Relaxed crystal structures

MnF3 (I4/m), relaxed in r2SCAN+U:
{"group": "I4/m", "cell": {"a": 5.319, "c": 7.799}, "sites": [["Mn", "2a", 0, 0, 0], ["Mn", "2b", 0, 0, 0.5], ["F", "4e", 0, 0, 0.2332], ["F", "8h", 0.2039, 0.3143, 0]]}

MnF3 (C2/c), relaxed in PBE+U:
{"group": "I2/a", "cell": {"a": 7.47, "b": 5.285, "c": 5.641, "beta": 91.33}, "sites": [["Mn", "4a", 0, 0, 0], ["F", "4e", 0.25, 0.1007, 0], ["F", "8f", -0.0484, 0.2722, 0.1924]]}

Mn3F8 (P-1), relaxed in r2SCAN+U:
{"group": "P-1", "cell": {"a": 5.669, "b": 4.859, "c": 5.75, "alpha": 88.54, "beta": 110.83, "gamma": 91.18}, "sites": [["Mn", "1a", 0, 0, 0], ["Mn", "1g", 0, 0.5, 0.5], ["Mn", "1e", 0.5, 0.5, 0], ["F", "2i", 0.8482, 0.2677, 0.1441], ["F", "2i", 0.1155, 0.7672, 0.3304], ["F", "2i", 0.7006, 0.803, 0.8922], ["F", "2i", 0.3222, 0.3602, 0.6405]]}
